Relaxed surfaces of MgHf3N4 (R-3m)

Miller indices refer to the conventional cell with roughly a = 3.2 Å, c = 31.0 Å. A slab's termination, or an adsorbate's site, needn't be the most stable one. Unless it was free, the lattice is the bulk crystal's, which may come from another functional.

A (01-18) slab with N added as an adsorbate (Hf24Mg8N33), relaxed in RPBE with the first 32 atoms held:
65
Lattice="6.4447 0 0 0 12.8703 0 0 0 21.8882" pbc="T T F"
N 0 3.087 6.249
N 3.222 3.087 6.249
N 0 9.609 6.207
N 3.222 9.609 6.207
N 0 12.852 6.221
N 3.222 12.852 6.221
N 0 6.481 6.317
N 3.222 6.481 6.317
Hf 1.611 1.657 6.377
Hf 4.833 1.657 6.377
Mg 1.611 4.737 6.357
Mg 4.833 4.737 6.357
Hf 1.611 7.978 6.384
Hf 4.833 7.978 6.384
Hf 1.611 11.236 6.391
Hf 4.833 11.236 6.391
N 1.611 1.553 8.484
N 4.833 1.553 8.484
N 1.611 7.995 8.469
N 4.833 7.995 8.469
N 1.611 11.269 8.535
N 4.833 11.269 8.535
Mg 0 3.186 8.566
Mg 3.222 3.186 8.566
N 1.611 4.798 8.577
N 4.833 4.798 8.577
Hf 0 6.338 8.61
Hf 3.222 6.338 8.61
Hf 0 9.666 8.586
Hf 3.222 9.666 8.586
Hf 0 12.832 8.576
Hf 3.222 12.832 8.576
Mg 1.611 1.572 10.818
Mg 4.833 1.579 10.808
Hf 1.611 4.8 10.804
Hf 4.834 4.81 10.806
Hf 1.611 7.983 10.797
Hf 4.834 7.988 10.811
Hf 1.611 11.265 10.824
Hf 4.834 11.268 10.804
N 3.227 12.826 10.8
N 6.44 12.826 10.799
N 3.224 3.216 10.894
N 6.443 3.216 10.894
N 0.009 6.376 10.867
N 3.213 6.376 10.866
N 3.227 9.622 10.931
N 6.44 9.622 10.931
Mg 3.26 0.067 13.023
Mg 6.407 0.067 13.023
Hf 0.002 3.113 13.001
Hf 3.22 3.113 13.002
Hf 3.224 6.391 13.001
Hf 6.443 6.392 13.001
N 1.611 11.346 13.01
N 1.611 1.702 13.124
N 4.834 1.685 13.122
N 1.611 7.935 13.084
Hf 0.02 9.659 13.133
Hf 3.202 9.658 13.133
N 4.834 11.162 13.07
N 1.611 4.788 13.154
N 4.834 4.783 13.172
N 4.834 8.026 13.206
N 1.611 10.526 14.268

A (01-18) slab with N added as an adsorbate (Hf24Mg8N33), relaxed in RPBE with the first 32 atoms held:
65
Lattice="6.4447 0 0 0 12.8703 0 0 0 21.8882" pbc="T T F"
N 0 3.087 6.249
N 3.222 3.087 6.249
N 0 9.609 6.207
N 3.222 9.609 6.207
N 0 12.852 6.221
N 3.222 12.852 6.221
N 0 6.481 6.317
N 3.222 6.481 6.317
Hf 1.611 1.657 6.377
Hf 4.833 1.657 6.377
Mg 1.611 4.737 6.357
Mg 4.833 4.737 6.357
Hf 1.611 7.978 6.384
Hf 4.833 7.978 6.384
Hf 1.611 11.236 6.391
Hf 4.833 11.236 6.391
N 1.611 1.553 8.484
N 4.833 1.553 8.484
N 1.611 7.995 8.469
N 4.833 7.995 8.469
N 1.611 11.269 8.535
N 4.833 11.269 8.535
Mg 0 3.186 8.566
Mg 3.222 3.186 8.566
N 1.611 4.798 8.577
N 4.833 4.798 8.577
Hf 0 6.338 8.61
Hf 3.222 6.338 8.61
Hf 0 9.666 8.586
Hf 3.222 9.666 8.586
Hf 0 12.832 8.576
Hf 3.222 12.832 8.576
Mg 1.611 1.589 10.815
Mg 4.833 1.58 10.814
Hf 1.611 7.942 10.833
Hf 4.833 7.965 10.811
Hf 1.611 11.305 10.787
Hf 4.833 11.306 10.785
N 3.225 12.826 10.799
N 6.442 12.826 10.799
N 0.016 3.209 10.89
N 3.206 3.209 10.89
Hf 1.611 4.822 10.872
Hf 4.833 4.811 10.858
N 0.01 6.375 10.946
N 3.213 6.375 10.946
N 0.007 9.646 10.915
N 3.216 9.646 10.915
Mg 3.224 0.023 13.033
Mg 6.443 0.023 13.033
Hf 3.23 3.054 12.996
Hf 6.437 3.054 12.996
N 4.833 4.569 12.984
N 4.833 8.186 12.956
Hf 3.224 9.68 13.005
Hf 6.443 9.68 13.005
N 1.611 11.172 13.043
N 1.611 1.625 13.119
N 4.833 1.618 13.112
N 4.833 11.171 13.063
N 1.611 4.755 13.201
N 1.611 8.037 13.223
Hf 3.351 6.38 13.426
Hf 6.316 6.38 13.426
N 4.833 6.383 14.776
